Relaxed structures from a DFT study of these cases:
- N on O's site with added F near the interface of amorphous SiO2 on amorphous InGaZnO4 (model 2)
- N on O's site near the interface of amorphous SiO2 on amorphous InGaZnO4 (model 2)

They can include metastable forms and reference structures, such as a clean host or a free molecule. Learned potentials proposed many of the starting structures, and made any amorphous part.

A periodic cell (Ga20In20NO149Si35Zn20, charge +1), relaxed in r2SCAN:
245
Lattice="11 0 0 0 11 0 0 0 26.7144" pbc="T T T"
In 8.376 5.786 0.023
In 10.984 9.072 0.004
O 3.555 9.086 0.133
Zn 9.006 1.203 0.215
O 6.97 1.467 0.201
O 7.23 3.96 0.506
Zn 10.744 3.543 0.55
O 6.694 6.916 0.691
Zn 5.86 0.146 0.946
O 6.789 9.493 0.861
O 9.724 10.586 0.961
Ga 2.544 10.535 1.052
Zn 2.651 7.578 1.174
O 9.718 7.854 1.212
O 3.927 6.245 1.634
Zn 2.416 2.573 1.688
O 4.184 0.166 1.772
O 9.574 2.452 1.823
O 1.446 9.2 1.761
O 1.054 4.087 1.934
O 9.058 5.342 2.01
O 1.583 0.888 2.083
Zn 10.703 6.607 2.244
In 8.502 9.271 2.213
Zn 10.55 0.727 2.41
In 5.675 6.721 2.526
In 7.861 3.474 2.551
O 1.48 6.859 2.892
O 3.528 3.344 3.002
In 2.817 5.262 3.142
O 7.415 7.722 3.366
Ga 4.546 10.409 3.448
O 6.577 2.131 3.473
In 10.992 3.595 3.637
O 6.726 5.131 3.589
Ga 1.695 8.615 3.574
O 3.603 8.844 3.624
O 8.971 10.832 3.558
Ga 8.435 6.037 3.715
O 6.352 10.331 3.698
Zn 1.919 0.79 4.072
Zn 4.783 2.52 4.174
O 9.986 6.861 4.188
O 0.266 1.71 4.331
O 9.133 4.098 4.35
Ga 7.377 0.748 4.438
O 4.454 6.325 4.365
O 0.978 10.045 4.535
O 3.789 0.725 4.567
O 1.429 4.709 4.977
Zn 6.906 8.764 4.98
Zn 10.178 0.164 5.127
Ga 5.747 5.228 5.311
O 1.917 7.803 5.437
Ga 3.797 7.784 5.39
O 8.68 1.333 5.67
O 4.433 3.882 5.711
In 0.194 6.415 5.796
O 5.111 9.059 5.895
O 6.753 6.751 6.058
O 6.184 1.067 6.185
O 8.065 9.622 6.249
Ga 2.634 3.988 6.266
O 7.056 4.225 6.348
In 9.039 3.238 6.376
Ga 1.148 9.47 6.394
In 4.431 0.041 6.505
O 0.104 0.005 6.872
O 2.511 2.264 6.932
O 9.623 5.272 6.949
N 10.7 8.201 6.945
O 4.128 6.808 7.016
O 2.78 9.954 7.204
Zn 7.873 0.362 7.321
Zn 6.173 2.739 7.266
Ga 7.817 5.79 7.267
Zn 5.781 7.859 7.412
Ga 0.865 1.5 7.543
O 10.758 2.951 7.618
Ga 8.983 8.755 7.569
O 1.967 5.085 7.704
O 0.764 8.258 8.011
O 7.98 2.196 8.179
Zn 0.107 4.659 8.402
Ga 3.149 6.311 8.421
O 8.159 7.321 8.415
O 4.542 0.53 8.615
Zn 3.305 2.192 8.802
O 5.23 3.113 8.892
O 8.384 9.999 8.884
O 7.269 5.085 8.971
O 5.386 8.657 9.06
In 3.55 9.689 9.132
O 1.591 1.177 9.223
O 10.603 6.134 9.56
Ga 0.616 7.628 9.728
O 2.52 7.58 9.726
Ga 5.708 4.618 9.848
O 4.292 5.795 9.787
Ga 8.581 2.572 9.868
Ga 8.724 5.913 9.867
O 9.93 1.371 10.232
Zn 9.648 10.494 10.258
In 5.351 1.359 10.396
In 6.984 8.844 10.357
Ga 0.648 1.888 10.611
O 9.159 4.181 10.595
O 3.647 2.505 10.787
O 0.018 9.054 10.752
O 1.037 3.667 10.951
O 3.331 10.424 11.027
O 7.279 1.991 11.12
O 8.134 7.069 11.188
Ga 3.818 6.973 11.254
O 5.944 10.566 11.343
Ga 2.756 3.777 11.684
O 6.021 4.711 11.667
O 8.506 9.709 11.726
Zn 10.559 4.61 11.925
O 5.457 7.803 11.865
In 1.538 10.017 11.912
O 0.844 0.986 12.202
O 3.08 5.55 12.239
O 10.949 6.437 12.379
In 9.676 8.083 12.435
O 2.845 8.169 12.4
In 7.421 0.305 12.644
Zn 7.03 3.35 12.6
In 4.433 9.625 12.738
In 6.826 6.327 12.77
Zn 1.491 7.038 13.279
O 2.671 3.318 13.468
O 0.394 8.932 13.548
O 6.156 1.941 13.574
O 8.09 4.676 13.59
O 10.408 3.517 13.684
O 8.979 0.7 13.874
In 0.963 2.091 13.933
O 8.278 7.441 13.923
O 2.484 10.444 13.884
O 5.694 10.54 14.143
In 3.507 5.025 14.28
O 5.323 6.187 14.367
Si 9.201 4.082 14.64
Si 1.207 9.843 14.657
Si 5.61 1.04 14.812
O 0.186 0.055 15.062
O 2.191 6.486 15.109
Si 9.535 10.963 15.168
O 4.128 1.464 15.291
O 9.004 9.453 15.294
Si 8.206 8.07 15.419
O 8.397 2.987 15.512
O 4.074 8.184 15.618
Si 5.348 7.185 15.68
O 1.639 2.485 15.778
O 9.842 5.088 15.76
O 6.623 8.14 15.755
O 1.539 8.94 15.941
O 6.598 1.171 16.098
Si 2.587 7.728 16.118
Si 3.166 2.4 16.178
O 3.923 3.951 16.165
O 9.168 0.702 16.547
Si 8.011 1.823 16.556
O 8.856 7.266 16.636
O 5.185 6.163 16.924
Si 9.402 5.836 17.137
Si 4.695 4.715 17.445
O 3.182 1.951 17.711
O 2.661 7.422 17.682
O 5.936 3.841 17.913
O 8.247 5.028 17.922
O 8.005 2.382 18.064
O 10.581 6.134 18.194
O 0.746 0.777 18.393
Si 7.426 3.796 18.561
O 3.648 4.855 18.636
Si 2.006 1.766 18.801
Si 2.612 7.896 19.235
O 9.842 9.77 19.235
O 1.386 3.189 19.25
Si 10.846 0.035 19.54
O 3.025 9.439 19.459
Si 10.876 6.551 19.742
O 1.137 7.551 19.765
O 2.862 1.071 19.99
O 3.642 7.02 20.098
O 7.424 3.842 20.166
Si 3.815 5.426 20.155
O 9.937 1.132 20.334
O 9.695 7.426 20.441
O 0.168 5.164 20.545
Si 2.545 10.581 20.521
Si 9.278 8.988 20.591
O 0.949 10.454 20.588
Si 1.274 3.979 20.661
O 5.295 5.205 20.671
O 7.683 9.046 20.941
O 2.695 4.676 21.034
Si 6.522 4.453 21.368
O 7.756 0.547 21.848
Si 9.38 0.596 21.769
O 0.98 2.844 21.769
O 9.806 9.983 21.82
O 3.152 10.459 21.984
O 7.346 5.527 22.209
Si 7.217 10.025 22.182
O 5.898 3.273 22.268
O 5.625 9.896 22.273
O 10.012 1.525 22.927
Si 4.382 10.624 22.992
Si 0.439 2.266 23.164
O 4.845 1.128 23.332
O 8.834 7.432 23.338
O 9.616 5.007 23.357
Si 8.265 5.912 23.476
Si 5.3 2.64 23.604
O 7.807 9.748 23.676
O 1.361 1.222 24.011
O 3.952 3.389 24.168
O 0.46 3.492 24.204
O 0.938 6.026 24.234
Si 8.859 8.703 24.341
O 3.894 9.956 24.371
Si 10.774 4.915 24.453
O 6.44 2.785 24.761
O 3.205 7.385 24.785
O 10.286 9.244 24.795
O 7.539 5.648 24.867
Si 4.005 8.687 25.347
Si 2.043 6.401 25.354
O 5.582 8.333 25.406
Si 1.19 1.286 25.633
Si 3.448 3.55 25.692
O 8.158 8.197 25.746
O 2.736 4.985 25.884
O 10.227 4.936 26.003
O 10.77 1.851 26.181
O 2.368 2.381 26.228
O 1.519 10.821 26.23
Si 6.341 2.909 26.375
Si 6.737 8.263 26.5
O 1.281 7.181 26.551
O 4.736 3.201 26.665

A periodic cell (Ga20In20NO149Si35Zn20, charge +2, net moment 1 μB), relaxed in r2SCAN:
245
Lattice="11 0 0 0 11 0 0 0 26.7144" pbc="T T T"
In 8.411 5.794 0.015
O 3.599 9.08 0.129
Zn 9.033 1.221 0.195
O 7.008 1.49 0.217
Zn 10.821 3.55 0.493
O 7.254 3.985 0.517
O 6.752 6.934 0.717
Zn 5.893 0.163 0.943
O 6.819 9.505 0.869
Ga 2.588 10.523 1.022
O 9.752 10.609 0.96
Zn 2.692 7.572 1.143
O 9.773 7.893 1.245
Zn 2.502 2.558 1.646
O 3.985 6.271 1.636
O 1.487 9.187 1.736
O 4.219 0.147 1.778
O 9.627 2.51 1.819
O 1.136 4.086 1.883
O 1.633 0.888 2.038
O 9.11 5.389 2.035
Zn 10.744 6.622 2.243
In 8.532 9.292 2.212
Zn 10.597 0.749 2.36
In 7.89 3.513 2.548
In 5.736 6.742 2.541
O 1.511 6.834 2.909
O 3.591 3.322 2.987
In 2.871 5.235 3.083
O 6.603 2.149 3.437
O 7.477 7.751 3.409
In 10.995 3.587 3.529
Ga 1.694 8.604 3.534
Ga 4.546 10.408 3.462
O 8.956 10.865 3.549
O 6.788 5.171 3.618
O 3.59 8.847 3.67
O 6.343 10.33 3.745
Ga 8.512 6.075 3.751
Zn 1.939 0.815 4.013
O 0.271 1.71 4.236
Zn 4.828 2.511 4.185
O 9.193 4.134 4.35
O 10.06 6.894 4.3
Ga 7.383 0.768 4.401
O 4.489 6.343 4.366
O 0.984 10.055 4.461
O 3.779 0.725 4.574
O 1.529 4.628 4.911
Zn 6.911 8.789 5.024
Zn 10.149 0.265 5.083
Ga 5.792 5.283 5.323
Ga 3.781 7.791 5.383
O 1.859 7.813 5.465
O 8.64 1.391 5.655
O 4.517 3.885 5.728
In 0.364 6.254 5.763
O 5.078 9.081 5.939
O 6.777 6.832 6.105
O 6.123 1.144 6.177
Ga 2.711 3.96 6.242
Ga 1.181 9.595 6.28
O 8.045 9.711 6.292
In 9.049 3.286 6.363
O 7.114 4.311 6.361
In 4.395 0.069 6.526
O 0.144 0.13 6.755
O 2.566 2.253 6.933
O 9.705 5.332 6.927
O 4.118 6.772 6.982
Zn 6.132 2.839 7.229
N 10.749 8.652 7.215
O 2.73 9.923 7.234
Zn 7.763 0.468 7.304
Ga 7.892 5.876 7.272
Zn 5.722 7.863 7.433
Ga 0.889 1.56 7.538
O 10.763 2.983 7.591
O 1.95 5.081 7.627
O 0.293 7.532 7.733
Ga 8.878 8.925 7.695
O 7.957 2.27 8.165
Zn 0.108 4.649 8.426
Ga 3.115 6.314 8.387
O 8.365 7.335 8.438
O 4.531 0.498 8.633
Zn 3.314 2.194 8.825
O 5.205 3.143 8.882
O 7.214 5.211 8.957
O 8.186 10.096 8.981
O 5.346 8.575 9.117
O 1.585 1.196 9.212
In 3.536 9.654 9.156
O 2.372 7.641 9.509
O 10.613 5.965 9.747
Ga 0.523 7.53 9.677
Ga 5.678 4.647 9.836
O 4.218 5.818 9.798
Ga 8.54 2.543 9.877
Ga 8.691 5.88 9.927
O 9.916 1.36 10.183
Zn 9.557 10.505 10.305
In 5.328 1.329 10.42
In 6.916 8.84 10.45
Ga 0.627 1.865 10.613
O 10.971 9.031 10.585
O 9.038 4.143 10.665
O 3.646 2.498 10.794
O 1.015 3.64 10.96
O 3.295 10.425 11.029
O 7.25 1.938 11.123
O 8.092 7.062 11.213
Ga 3.869 6.912 11.321
O 5.892 10.54 11.394
Ga 2.73 3.742 11.705
O 5.993 4.714 11.651
O 8.489 9.691 11.776
In 1.478 9.975 11.836
Zn 10.529 4.595 11.915
O 5.444 7.791 11.941
O 0.807 0.946 12.193
O 3.07 5.511 12.271
O 2.793 8.125 12.291
O 10.899 6.413 12.438
In 9.634 8.05 12.471
Zn 7.014 3.332 12.576
In 7.374 0.279 12.702
In 6.815 6.288 12.819
In 4.359 9.629 12.783
Zn 1.489 6.985 13.255
O 2.641 3.275 13.477
O 0.373 8.944 13.463
O 6.127 1.943 13.583
O 8.063 4.645 13.593
O 10.39 3.507 13.681
O 2.481 10.388 13.84
O 8.97 0.704 13.871
In 0.921 2.067 13.939
O 8.253 7.407 13.953
O 5.675 10.539 14.162
In 3.483 4.971 14.317
O 5.298 6.149 14.381
Si 9.188 4.075 14.645
Si 1.187 9.818 14.608
Si 5.591 1.042 14.832
O 0.177 0.033 15.03
O 2.172 6.457 15.094
Si 9.521 10.954 15.162
O 4.102 1.443 15.301
O 8.98 9.443 15.263
Si 8.179 8.063 15.438
O 8.403 2.976 15.525
O 4.043 8.167 15.58
O 9.822 5.106 15.743
Si 5.318 7.167 15.682
O 1.616 2.458 15.782
O 6.593 8.125 15.761
O 1.49 8.896 15.881
O 6.59 1.174 16.105
Si 2.559 7.708 16.099
Si 3.139 2.372 16.195
O 3.902 3.923 16.184
O 9.161 0.684 16.544
Si 8.009 1.814 16.568
O 8.841 7.277 16.657
O 5.138 6.156 16.93
Si 9.396 5.841 17.136
Si 4.682 4.698 17.458
O 3.168 1.925 17.724
O 2.64 7.44 17.667
O 5.939 3.838 17.902
O 8.247 5.021 17.912
O 8.005 2.374 18.073
O 10.582 6.136 18.185
O 0.74 0.768 18.409
Si 7.427 3.794 18.559
O 3.643 4.829 18.654
Si 1.997 1.758 18.822
Si 2.608 7.897 19.229
O 9.84 9.767 19.247
O 1.384 3.188 19.254
O 3.019 9.439 19.467
Si 10.845 0.027 19.559
Si 10.872 6.548 19.738
O 1.138 7.541 19.766
O 2.854 1.07 20.013
O 3.651 7.018 20.072
O 7.425 3.86 20.161
Si 3.809 5.424 20.166
O 9.938 1.127 20.354
O 9.692 7.42 20.442
O 0.15 5.159 20.539
Si 2.543 10.576 20.537
Si 9.277 8.981 20.599
O 0.947 10.446 20.608
Si 1.264 3.984 20.66
O 5.281 5.199 20.701
O 2.676 4.692 21.043
O 7.684 9.038 20.951
Si 6.53 4.459 21.371
Si 9.382 0.588 21.787
O 0.969 2.851 21.771
O 9.803 9.973 21.835
O 7.759 0.543 21.869
O 3.156 10.459 22
O 7.352 5.538 22.213
Si 7.221 10.019 22.189
O 5.94 3.261 22.271
O 5.629 9.892 22.271
O 10.018 1.515 22.947
Si 4.396 10.627 22.994
Si 0.442 2.265 23.163
O 8.861 7.432 23.347
O 4.868 1.125 23.35
O 9.629 5.007 23.352
Si 8.279 5.915 23.473
Si 5.336 2.636 23.604
O 7.803 9.736 23.69
O 1.383 1.224 23.998
O 3.991 3.399 24.161
O 0.468 3.487 24.214
O 0.966 6.024 24.22
Si 8.879 8.709 24.34
Si 10.794 4.921 24.437
O 3.927 9.953 24.379
O 6.471 2.789 24.77
O 3.24 7.377 24.787
O 10.303 9.265 24.789
O 7.559 5.652 24.87
Si 2.069 6.396 25.341
Si 4.045 8.678 25.34
O 5.62 8.319 25.415
Si 1.226 1.276 25.616
Si 3.48 3.552 25.678
O 8.203 8.199 25.764
O 2.756 4.98 25.883
O 10.255 4.955 25.996
O 10.811 1.84 26.186
O 2.409 2.369 26.21
O 1.551 10.807 26.209
Si 6.37 2.927 26.379
O 1.307 7.174 26.544
Si 6.776 8.271 26.508
O 4.762 3.211 26.669
In 0.012 9.083 26.7

A periodic cell (Ga20In20NO149Si35Zn20, charge +4, net moment 1 μB), relaxed in r2SCAN:
245
Lattice="11 0 0 0 11 0 0 0 26.7144" pbc="T T T"
In 10.951 9.062 0.017
O 6.945 1.311 0.137
O 1.272 6.938 0.057
O 3.628 9.167 0.125
Zn 10.683 3.438 0.523
O 7.237 3.803 0.526
O 6.616 6.826 0.664
O 9.599 10.552 0.837
O 6.776 9.412 0.852
Zn 5.811 0.037 0.983
Zn 2.795 7.688 1.097
Ga 2.534 10.577 1.057
O 9.908 7.923 1.424
Zn 2.414 2.619 1.599
Zn 10.969 6.299 1.612
O 3.844 6.278 1.706
O 1.51 9.146 1.704
O 4.139 0.147 1.846
O 1.028 4.201 1.866
O 9.049 5.424 1.938
O 9.719 2.513 2.009
O 1.477 0.944 2.079
Zn 10.456 0.672 2.187
In 8.497 9.254 2.215
In 5.654 6.707 2.527
In 7.949 3.552 2.611
O 3.449 3.304 3.018
In 2.779 5.261 3.179
O 1.17 6.745 3.201
O 7.323 7.797 3.309
O 6.618 2.192 3.429
Ga 1.556 8.567 3.485
Ga 4.512 10.347 3.52
O 9.008 10.88 3.487
In 0.074 3.405 3.558
O 6.806 5.207 3.584
Ga 8.514 6.234 3.589
O 3.473 8.804 3.685
O 6.339 10.364 3.679
Zn 1.964 0.89 4.011
Zn 4.813 2.521 4.118
O 9.369 4.276 4.323
Ga 7.377 0.791 4.392
O 4.441 6.328 4.393
O 0.976 10.091 4.393
O 3.797 0.715 4.576
O 9.589 7.242 4.635
O 0.474 1.815 4.744
Zn 10.202 0.264 5.033
O 1.581 4.635 4.975
Zn 6.863 8.772 4.986
Ga 5.826 5.276 5.286
In 0.193 6.234 5.303
Ga 3.716 7.792 5.394
O 8.707 1.422 5.582
O 1.727 7.856 5.584
O 4.567 3.87 5.712
O 5.043 9.105 5.866
O 6.181 1.188 6.134
O 6.698 6.833 6.126
Ga 1.366 9.647 6.162
O 7.984 9.81 6.213
In 9.158 3.316 6.307
Ga 2.761 3.908 6.278
O 7.206 4.322 6.27
In 4.448 0.141 6.535
O 0.131 10.909 6.816
O 2.635 2.153 6.888
O 9.816 5.36 6.869
O 3.963 6.89 7.035
Zn 6.192 2.905 7.196
Ga 7.972 5.886 7.16
O 2.793 9.968 7.247
Zn 7.809 0.587 7.27
Zn 5.631 7.844 7.426
N 10.637 8.691 7.387
Ga 0.918 1.494 7.454
O 10.819 2.937 7.567
Ga 8.551 8.983 7.673
O 2.151 4.841 7.822
O 8.027 2.336 8.132
O 0.338 8.223 8.181
Zn 0.209 4.679 8.296
O 8.394 7.347 8.318
Ga 3.133 6.239 8.484
O 4.586 0.559 8.624
Zn 3.316 2.227 8.806
O 5.295 3.186 8.868
O 7.349 5.214 8.883
O 8.165 10.165 9.004
O 5.389 8.677 9.074
O 1.604 1.163 9.157
In 3.587 9.751 9.18
O 10.641 6.138 9.444
Ga 5.81 4.696 9.797
O 4.424 5.917 9.764
O 2.395 7.454 9.754
Ga 8.616 2.595 9.853
Ga 8.783 5.93 9.865
O 9.957 1.368 10.143
Zn 9.579 10.521 10.332
In 5.412 1.438 10.381
Ga 0.669 7.263 10.437
Ga 0.672 1.889 10.55
In 6.881 8.906 10.509
O 9.172 4.206 10.604
O 3.667 2.519 10.742
O 10.986 9.017 10.783
O 1.062 3.67 10.911
O 3.289 10.442 11.046
O 7.328 2.006 11.112
O 8.191 7.114 11.171
Ga 3.885 6.968 11.285
O 5.882 10.635 11.393
O 6.107 4.744 11.61
Ga 2.777 3.769 11.671
O 8.458 9.756 11.782
Zn 10.585 4.545 11.924
O 5.492 7.844 11.921
In 1.493 10.046 11.906
O 0.133 6.527 12.121
O 0.819 1.013 12.166
O 3.13 5.536 12.221
O 2.851 8.169 12.357
In 9.652 8.172 12.492
Zn 7.051 3.365 12.597
In 7.374 0.353 12.714
In 6.873 6.32 12.783
In 4.38 9.678 12.806
O 2.672 3.306 13.44
Zn 1.552 7.086 13.364
O 6.114 1.995 13.567
O 8.123 4.675 13.571
O 0.413 8.875 13.576
O 10.467 3.607 13.676
O 9.016 0.744 13.836
In 0.962 2.096 13.919
O 8.372 7.363 13.937
O 2.466 10.436 13.861
O 5.69 10.592 14.165
In 3.521 4.989 14.289
O 5.335 6.154 14.334
Si 9.23 4.114 14.646
Si 1.212 9.834 14.677
Si 5.583 1.099 14.83
O 0.184 0.044 15.037
O 2.198 6.475 15.112
Si 9.529 10.976 15.136
O 8.988 9.46 15.168
O 4.089 1.478 15.293
Si 8.236 8.063 15.412
O 8.473 2.97 15.48
Si 5.36 7.158 15.648
O 4.088 8.165 15.571
O 6.642 8.108 15.677
O 1.609 2.507 15.76
O 9.832 5.144 15.754
O 1.571 8.938 15.949
O 6.59 1.249 16.087
Si 2.616 7.72 16.131
Si 3.127 2.408 16.194
O 3.897 3.951 16.171
O 9.134 0.663 16.525
Si 8.031 1.839 16.544
O 8.893 7.326 16.66
O 5.182 6.151 16.895
Si 9.397 5.869 17.154
Si 4.692 4.71 17.447
O 3.13 1.95 17.716
O 2.698 7.41 17.683
O 5.937 3.826 17.88
O 8.213 5.067 17.895
O 8.053 2.414 18.036
O 10.576 6.122 18.214
O 0.698 0.785 18.412
Si 7.426 3.808 18.533
O 3.652 4.853 18.64
Si 1.963 1.768 18.818
Si 2.623 7.889 19.241
O 1.352 3.192 19.27
O 9.811 9.768 19.265
O 3.015 9.438 19.442
Si 10.817 0.031 19.566
Si 10.88 6.547 19.76
O 1.145 7.54 19.755
O 2.83 1.073 19.996
O 7.415 3.816 20.134
O 3.649 7.015 20.11
Si 3.807 5.419 20.165
O 9.908 1.118 20.381
O 9.707 7.418 20.471
Si 2.527 10.573 20.504
O 0.156 5.169 20.579
Si 9.277 8.971 20.619
O 0.932 10.442 20.596
Si 1.259 3.985 20.676
O 5.279 5.175 20.691
O 2.685 4.671 21.043
O 7.687 8.999 20.991
Si 6.523 4.42 21.338
Si 9.355 0.569 21.808
O 0.958 2.862 21.805
O 7.734 0.498 21.934
O 9.797 9.962 21.863
O 3.158 10.443 21.958
O 7.385 5.499 22.141
Si 7.216 9.963 22.231
O 5.934 3.242 22.272
O 5.627 9.805 22.317
O 9.981 1.511 22.971
Si 4.38 10.575 22.966
Si 0.413 2.247 23.169
O 4.877 1.064 23.333
O 9.603 4.93 23.398
Si 8.253 5.848 23.436
O 8.862 7.355 23.369
Si 5.327 2.578 23.579
O 7.798 9.668 23.743
O 1.329 1.173 24.008
O 3.962 3.303 24.161
O 0.453 3.435 24.275
O 3.846 9.901 24.335
O 0.914 5.982 24.356
Si 8.86 8.617 24.367
Si 10.751 4.858 24.493
O 6.45 2.725 24.764
O 7.442 5.568 24.785
O 10.284 9.184 24.822
O 3.132 7.359 24.966
Si 4.015 8.677 25.335
O 5.583 8.284 25.379
Si 2.038 6.278 25.471
Si 1.137 1.231 25.611
Si 3.458 3.439 25.673
O 8.187 8.071 25.798
O 2.78 4.88 25.924
O 10.175 4.889 26.05
O 10.686 1.756 26.175
O 2.321 2.314 26.234
O 1.463 10.782 26.262
Si 6.327 2.778 26.371
Si 6.726 8.187 26.488
Zn 8.878 0.99 26.555
In 8.22 5.626 26.647
O 4.719 3.054 26.676

A periodic cell (Ga20In20NO149Si35Zn20, charge +2, net moment 1 μB), relaxed in r2SCAN:
245
Lattice="11 0 0 0 11 0 0 0 26.7144" pbc="T T T"
O 1.3 7.006 0.005
In 10.988 9.143 0.027
O 3.605 9.139 0.146
Zn 8.974 1.181 0.216
O 6.974 1.415 0.226
Zn 10.712 3.468 0.491
O 7.218 3.922 0.523
O 6.706 6.9 0.694
O 6.847 9.474 0.882
Zn 5.887 0.102 1.034
O 9.735 10.607 0.991
Ga 2.565 10.57 1.061
Zn 2.756 7.663 1.196
O 9.853 7.888 1.275
Zn 2.409 2.617 1.637
Zn 10.992 6.369 1.637
O 3.964 6.3 1.673
O 1.499 9.187 1.749
O 4.193 0.159 1.823
O 9.559 2.469 1.807
O 1.016 4.164 1.83
O 1.586 0.922 2.046
O 9.123 5.398 1.966
In 8.574 9.242 2.245
Zn 10.527 0.759 2.425
In 7.888 3.531 2.587
In 5.732 6.761 2.556
O 3.477 3.363 2.996
O 1.371 6.782 2.971
In 2.864 5.311 3.169
O 6.565 2.169 3.446
O 7.439 7.775 3.38
Ga 4.511 10.379 3.498
In 0.043 3.592 3.565
O 6.817 5.202 3.594
Ga 1.598 8.564 3.558
O 8.925 10.854 3.556
Ga 8.59 6.15 3.655
O 3.536 8.827 3.658
O 6.315 10.332 3.737
Zn 1.896 0.784 4.031
Zn 4.763 2.517 4.131
O 0.233 1.7 4.254
O 9.23 4.174 4.311
Ga 7.334 0.774 4.412
O 4.476 6.345 4.389
O 9.848 7.105 4.52
O 0.932 10.043 4.494
O 3.748 0.726 4.574
O 1.504 4.64 4.962
Zn 6.94 8.783 5.049
Zn 10.109 0.192 5.114
Ga 5.806 5.255 5.29
O 1.84 7.817 5.432
Ga 3.754 7.812 5.392
O 8.628 1.387 5.632
O 4.498 3.876 5.688
In 0.283 6.3 5.68
O 5.077 9.092 5.92
O 6.702 6.805 6.125
O 6.142 1.092 6.183
In 9.053 3.272 6.327
Ga 2.711 3.925 6.262
O 7.102 4.271 6.322
Ga 1.148 9.55 6.336
O 8.134 9.67 6.297
In 4.372 0.082 6.525
O 0.098 0.084 6.798
O 2.57 2.184 6.886
O 9.656 5.281 6.91
O 4 6.862 7.03
Zn 6.164 2.797 7.223
Ga 7.868 5.851 7.239
O 2.726 9.908 7.243
Zn 7.808 0.418 7.3
N 10.855 8.519 7.337
Zn 5.672 7.849 7.444
Ga 0.88 1.532 7.515
O 10.772 2.965 7.544
O 2.037 4.912 7.748
O 0.334 7.329 7.682
Ga 8.97 8.849 7.7
O 7.971 2.233 8.159
Zn 0.105 4.685 8.301
Ga 3.05 6.287 8.428
O 8.289 7.309 8.426
O 4.516 0.511 8.623
Zn 3.303 2.222 8.799
O 5.209 3.129 8.859
O 7.224 5.141 8.93
O 8.239 10.048 8.969
O 5.317 8.6 9.123
O 1.587 1.213 9.202
In 3.516 9.684 9.157
O 10.543 5.899 9.678
O 2.338 7.507 9.705
Ga 5.677 4.637 9.817
O 4.266 5.834 9.771
Ga 8.545 2.554 9.863
Ga 8.654 5.88 9.894
O 9.925 1.376 10.191
Ga 0.566 7.287 10.259
Zn 9.596 10.506 10.277
In 5.324 1.35 10.391
In 6.928 8.866 10.413
Ga 0.638 1.895 10.595
O 8.966 4.145 10.735
O 10.984 9.031 10.693
O 3.647 2.528 10.777
O 1.034 3.662 10.973
O 3.292 10.465 11.023
O 7.247 1.945 11.099
O 8.146 7.088 11.213
Ga 3.861 6.964 11.258
O 5.895 10.567 11.375
O 6 4.734 11.636
Ga 2.76 3.787 11.686
Zn 10.54 4.629 11.83
O 8.475 9.743 11.765
O 5.47 7.811 11.908
In 1.495 10.031 11.872
O 0.12 6.593 12.087
O 0.808 0.995 12.195
O 3.072 5.566 12.246
O 2.851 8.19 12.325
Zn 7.062 3.369 12.523
In 9.644 8.158 12.472
In 7.38 0.333 12.676
In 6.831 6.318 12.782
In 4.398 9.665 12.761
Zn 1.554 7.082 13.296
O 2.674 3.321 13.463
O 0.404 8.912 13.541
O 6.147 1.999 13.563
O 10.437 3.647 13.646
O 8.058 4.681 13.603
O 8.99 0.741 13.85
O 2.482 10.431 13.848
In 0.932 2.143 13.906
O 8.352 7.377 13.945
O 5.687 10.592 14.149
In 3.514 5.016 14.286
O 5.318 6.176 14.361
Si 9.207 4.131 14.63
Si 1.21 9.854 14.646
Si 5.602 1.102 14.807
O 0.182 0.06 15.032
O 2.185 6.504 15.09
Si 9.53 10.98 15.138
O 8.996 9.462 15.202
O 4.11 1.495 15.278
Si 8.225 8.073 15.414
O 8.494 2.983 15.5
O 4.077 8.187 15.597
O 9.821 5.163 15.74
Si 5.349 7.183 15.667
O 6.632 8.132 15.698
O 1.612 2.503 15.756
O 1.548 8.956 15.93
O 6.598 1.246 16.082
Si 2.592 7.74 16.115
Si 3.137 2.416 16.17
O 3.898 3.968 16.17
O 9.144 0.672 16.532
Si 8.035 1.842 16.542
O 8.865 7.329 16.672
O 5.18 6.173 16.918
Si 9.398 5.878 17.144
Si 4.697 4.721 17.443
O 3.154 1.954 17.695
O 2.663 7.423 17.672
O 5.949 3.844 17.875
O 8.239 5.061 17.909
O 8.041 2.41 18.043
O 10.588 6.146 18.195
O 0.733 0.784 18.4
Si 7.433 3.812 18.54
O 3.667 4.848 18.648
Si 1.996 1.771 18.803
Si 2.625 7.895 19.231
O 9.848 9.77 19.249
O 1.384 3.195 19.256
O 3.026 9.442 19.444
Si 10.847 0.038 19.554
Si 10.886 6.552 19.747
O 1.157 7.539 19.77
O 2.867 1.075 19.98
O 7.415 3.838 20.141
O 3.669 7.024 20.082
Si 3.822 5.428 20.166
O 9.933 1.13 20.351
O 0.158 5.162 20.548
O 9.713 7.427 20.453
Si 2.555 10.584 20.51
Si 9.293 8.986 20.605
O 0.959 10.462 20.595
Si 1.271 3.986 20.664
O 5.286 5.188 20.714
O 2.685 4.696 21.036
O 7.702 9.029 20.963
Si 6.54 4.441 21.364
Si 9.38 0.592 21.786
O 0.981 2.856 21.78
O 9.819 9.983 21.836
O 7.758 0.528 21.881
O 3.183 10.457 21.964
O 7.396 5.525 22.164
Si 7.235 9.999 22.207
O 5.96 3.257 22.289
O 5.645 9.845 22.296
O 10.008 1.533 22.939
Si 4.403 10.596 22.984
Si 0.439 2.265 23.166
O 4.89 1.091 23.334
O 8.869 7.416 23.346
O 9.648 5.001 23.36
Si 8.287 5.899 23.448
Si 5.347 2.602 23.606
O 7.83 9.723 23.705
O 1.362 1.203 23.996
O 3.988 3.341 24.165
O 0.474 3.48 24.229
O 0.963 6.017 24.315
O 3.885 9.916 24.35
Si 8.888 8.678 24.356
Si 10.789 4.907 24.466
O 6.468 2.742 24.785
O 7.52 5.614 24.814
O 10.315 9.224 24.812
O 3.191 7.372 24.916
Si 2.071 6.328 25.449
O 5.609 8.338 25.424
Si 4.032 8.69 25.366
Si 1.186 1.249 25.612
Si 3.476 3.479 25.683
O 8.196 8.149 25.764
O 2.789 4.918 25.912
O 10.215 4.933 26.015
O 10.755 1.794 26.157
O 2.367 2.336 26.213
O 1.524 10.79 26.226
Si 6.346 2.847 26.396
Si 6.773 8.256 26.514
O 4.738 3.116 26.68
In 8.308 5.712 26.691
